Relaxed structures: Cmcm La3TaO7(001) on I-42d CuInS2(110)

1 cell of La3TaO7(001) on 1 of CuInS2(110), with [1-10] along [1-11]; the film is strained by +3.2% and −0.6% in the plane and −0.3% along its normal. The learned potential PET-MAD placed the film on the substrate, for up to three pairs of terminations. DFT then relaxed up to 6 Å on each side of the interface, with the rest of the substrate held and the rest of the film rigid, and the same atoms of each slab alone.

The interface (12 Cu, 12 In, 15 La, 35 O, 24 S and 5 Ta atoms), relaxed in r2SCAN+rVV10:
103
Lattice="6.7768 0 0 -2.3177 6.3681 0 0 0 56" pbc="T T F"
S 1.046 3.769 7.505
S 5.702 0.843 7.629
In 1.35 5.997 8.237
Cu -0.854 2.984 8.305
Cu 2.058 3.312 9.487
S 4.342 3.916 9.574
In 0.067 0.03 9.654
S 2.329 0.976 9.794
S 1.138 4.064 11.479
In 5.593 3.179 11.588
Cu 1.089 6.367 11.588
S 5.591 0.704 11.714
S 2.187 0.704 13.425
Cu 0 0 13.538
In 2.23 3.184 13.538
S 4.546 4.072 13.651
S 5.705 0.888 15.369
In 3.388 0 15.482
Cu -1.159 3.184 15.482
S 1.028 3.888 15.594
S 4.416 3.888 17.312
In 0 0 17.425
Cu 2.23 3.184 17.425
S 2.316 0.888 17.538
S 1.157 4.072 19.256
Cu 3.388 0 19.369
In -1.159 3.184 19.369
S 5.575 0.704 19.481
S 2.187 0.704 21.199
Cu 0 0 21.312
In 2.23 3.184 21.312
S 4.546 4.072 21.425
S 5.705 0.888 23.143
In 3.388 0 23.256
Cu -1.159 3.184 23.256
S 1.028 3.888 23.369
S 4.396 3.904 25.065
In 6.769 0.019 25.218
Cu 2.213 3.193 25.215
S 2.309 0.899 25.282
In -1.157 3.182 27.078
S 1.16 4.065 27.063
Cu 1.086 6.347 27.072
S 5.552 0.709 27.282
S 2.149 0.659 28.838
Cu 6.742 0.046 29.14
In 2.173 3.043 29.116
S 4.485 4.082 29.125
O 6.163 1.131 30.814
O 0.989 3.586 30.772
Ta -1.067 2.951 31.281
La 0.952 6.096 31.265
O 3.934 2.461 31.609
O -1.064 4.861 31.722
La 4.458 6.35 32.989
O -0.416 2.642 33.108
La 2.147 3.018 33.098
O 2.295 5.37 33.068
O 2.239 0.685 33.153
O 3.838 2.634 34.803
O 5.893 0.928 35.007
Ta -0.979 3.02 35.048
O -1.31 4.906 35.059
La 1.271 6.337 35.06
O 0.944 3.288 35.326
La 0.145 0.245 36.992
O 2.446 0.818 36.99
O 5.482 2.629 36.992
La 2.765 3.151 36.991
O 2.508 5.505 36.995
O 0.935 3.344 38.667
O -1.28 4.987 38.684
Ta -1.009 3.015 38.924
La 1.217 6.203 38.924
O 6.04 1.043 39.168
O 3.821 2.684 39.181
O 2.239 0.528 40.855
La 1.99 2.882 40.858
O -0.719 3.393 40.857
O 2.302 5.217 40.859
La 4.608 5.782 40.857
O 6.038 1.043 42.544
O 3.82 2.684 42.534
Ta -1.009 3.015 42.788
La 1.216 6.203 42.787
O 0.935 3.343 43.046
O -1.283 4.986 43.032
La 0.168 0.276 44.674
O 2.469 0.83 44.707
O 5.456 2.587 44.704
La 2.787 3.188 44.684
O 2.518 5.533 44.708
O 0.896 3.202 46.318
O -1.49 4.874 46.315
La 3.682 0.051 46.715
Ta -1.048 2.966 46.682
O 6.007 0.985 46.916
O 3.772 2.552 46.924
O 2.038 0.683 48.383
La 1.804 2.96 48.41
O 2.522 5.089 48.398
La -2.036 5.649 48.402
O -0.69 3.477 48.508

The strained slab of Cmcm La3TaO7(001) alone (15 La, 35 O and 5 Ta atoms), relaxed in r2SCAN+rVV10:
55
Lattice="6.7768 0 0 -2.3177 6.3681 0 0 0 32" pbc="T T F"
O 5.088 1.775 7.065
O -1.11 5.251 7.305
O 0.905 3.659 7.532
La 1.024 6.12 7.549
Ta -1.016 3.327 7.831
O 4.247 3.855 8.874
O 2.23 0.739 9.325
O 2.172 5.534 9.435
La 4.494 6.173 9.387
O -0.369 2.615 9.543
La 2.143 3.094 9.554
O 3.827 2.521 11.302
O 5.941 0.896 11.38
Ta -0.988 2.986 11.435
O -1.29 4.898 11.387
La 3.594 0.031 11.454
O 0.928 3.268 11.761
La 0.137 0.245 13.402
O 2.438 0.818 13.401
O 5.474 2.63 13.403
La 2.757 3.152 13.401
O 2.5 5.506 13.405
O 0.928 3.344 15.077
O -1.288 4.988 15.095
Ta -1.017 3.015 15.334
La 1.209 6.204 15.335
O 6.032 1.044 15.579
O 3.813 2.685 15.591
O 2.231 0.528 17.266
La 1.982 2.883 17.268
O -0.727 3.394 17.268
O 2.295 5.217 17.27
La 4.6 5.782 17.267
O 3.812 2.684 18.945
O 6.03 1.043 18.954
Ta -1.017 3.015 19.198
La 1.209 6.203 19.198
O -1.291 4.987 19.442
O 0.927 3.343 19.456
La 0.161 0.276 21.084
O 2.461 0.83 21.117
O 5.448 2.587 21.115
La 2.779 3.189 21.094
O 2.511 5.533 21.118
O 0.888 3.203 22.728
O -1.497 4.875 22.726
La 3.675 0.051 23.125
Ta -1.056 2.966 23.092
O 5.999 0.985 23.326
O 3.764 2.552 23.335
O 2.03 0.684 24.794
La 1.796 2.96 24.82
O 2.514 5.089 24.808
La -2.044 5.649 24.812
O -0.697 3.477 24.919

The interface (12 Cu, 12 In, 15 La, 35 O, 24 S and 5 Ta atoms), relaxed in r2SCAN+rVV10:
103
Lattice="6.7768 0 0 -2.3177 6.3681 0 0 0 56" pbc="T T F"
S 1.046 3.769 7.332
S 5.702 0.843 7.455
Cu -0.854 2.984 8.132
In 1.35 5.997 8.064
Cu 2.058 3.312 9.313
S 4.342 3.916 9.401
In 0.067 0.03 9.481
S 2.329 0.976 9.621
S 1.138 4.064 11.306
In 5.593 3.179 11.415
Cu 1.089 6.367 11.415
S 5.591 0.704 11.54
S 2.187 0.704 13.252
Cu 0 0 13.365
In 2.23 3.184 13.365
S 4.546 4.072 13.478
S 5.705 0.888 15.196
In 3.388 0 15.309
Cu -1.159 3.184 15.309
S 1.028 3.888 15.421
S 4.416 3.888 17.139
In 0 0 17.252
Cu 2.23 3.184 17.252
S 2.316 0.888 17.365
S 1.157 4.072 19.083
Cu 3.388 0 19.195
In -1.159 3.184 19.195
S 5.575 0.704 19.308
S 2.187 0.704 21.026
Cu 0 0 21.139
In 2.23 3.184 21.139
S 4.546 4.072 21.252
S 5.705 0.888 22.97
In 3.388 0 23.082
Cu -1.159 3.184 23.082
S 1.028 3.888 23.195
S 4.4 3.897 24.909
In 0.004 0.012 25.034
S 2.312 0.907 25.09
Cu 2.201 3.211 25.073
Cu 1.109 6.273 26.807
In -1.164 3.21 26.951
S 1.178 4.01 26.969
S 5.536 0.716 27.093
S 2.245 0.649 28.585
Cu -2.126 6.2 28.559
S 4.478 4.028 29.034
In 2.183 3.003 29.111
O 1.045 3.546 30.796
O 0.274 0.177 31.147
La 5.74 2.244 31.162
La 0.479 5.896 31.174
O 3.556 1.66 31.38
O 4.816 3.99 32.674
O 2.495 5.47 32.708
La 2.469 3.021 32.964
Ta 4.438 5.988 32.956
O -0.481 1.498 33.344
O -0.41 6.197 33.326
O 3.557 2.155 34.911
La -1.109 3.278 34.947
O 1.188 3.805 34.902
O 4.144 5.553 34.929
La 1.509 6.167 34.922
O -0.256 1.598 36.602
O -0.359 6.322 36.585
La 2.24 2.814 36.843
Ta 4.473 5.993 36.842
O 4.746 4.022 37.087
O 2.527 5.663 37.099
O 0.304 0.004 38.776
O 3.326 1.827 38.778
La 5.631 2.392 38.775
O 0.945 3.507 38.774
La 0.696 5.861 38.776
O 4.744 4.021 40.462
O 2.526 5.662 40.453
La 2.24 2.813 40.706
Ta 4.474 5.993 40.706
O -0.26 1.597 40.95
O -0.359 6.321 40.965
O 3.532 2.116 42.642
La -1.149 3.223 42.639
O 1.152 3.796 42.637
O 4.188 5.608 42.639
La 1.471 6.13 42.638
O 2 0.119 44.295
O -0.211 1.663 44.352
La 2.098 2.635 44.547
Ta 4.488 6.015 44.524
O 4.905 4.135 44.832
O 2.584 5.792 44.836
O 0.399 0.028 46.457
O 0.981 3.569 46.534
O 3.293 1.945 46.592
La 0.779 5.952 46.593
La 5.632 2.518 46.699
O 2.558 5.517 48.133
Ta 4.528 5.977 48.247
La 2.354 3.175 48.329
O 4.531 3.908 48.252
O -0.191 1.428 48.683
O -0.418 5.907 48.653

The strained slab of Cmcm La3TaO7(001) alone (15 La, 35 O and 5 Ta atoms), relaxed in r2SCAN+rVV10:
55
Lattice="6.7768 0 0 -2.3177 6.3681 0 0 0 30.72" pbc="T T F"
O 0.364 0.091 6.587
O 3.553 1.687 6.668
La 5.782 2.211 6.704
O 0.772 3.635 6.668
La 0.506 5.908 6.694
O 2.497 5.519 8.148
O 4.735 3.948 8.16
La 2.413 3.015 8.357
Ta 4.452 5.926 8.408
O -0.451 1.455 8.798
O -0.389 6.151 8.79
O 3.562 2.122 10.363
La -1.111 3.245 10.406
O 1.19 3.788 10.36
O 4.168 5.535 10.38
La 1.517 6.146 10.396
O -0.344 6.3 12.04
O -0.242 1.576 12.058
La 2.255 2.791 12.298
Ta 4.488 5.971 12.297
O 4.76 3.999 12.542
O 2.541 5.641 12.554
O 3.34 1.805 14.233
La 5.645 2.37 14.23
O 0.959 3.484 14.229
La 0.71 5.838 14.231
O -1.999 6.35 14.231
O 4.758 3.999 15.918
O 2.54 5.64 15.908
La 2.254 2.791 16.161
Ta 4.488 5.971 16.162
O -0.245 1.575 16.405
O -0.345 6.299 16.42
O 3.546 2.094 18.097
La -1.135 3.201 18.094
O 1.166 3.774 18.093
O 4.202 5.585 18.095
La 1.485 6.107 18.093
O 2.014 0.097 19.75
O -0.196 1.641 19.807
La 2.112 2.613 20.002
Ta 4.502 5.993 19.979
O 4.919 4.113 20.287
O 2.598 5.77 20.292
O 0.413 0.006 21.912
O 3.307 1.923 22.047
O 0.995 3.547 21.99
La 0.793 5.93 22.048
La 5.646 2.496 22.155
O 2.572 5.495 23.588
O 4.545 3.886 23.708
Ta 4.542 5.955 23.702
La 2.368 3.153 23.784
O -0.177 1.406 24.138
O -0.404 5.885 24.108
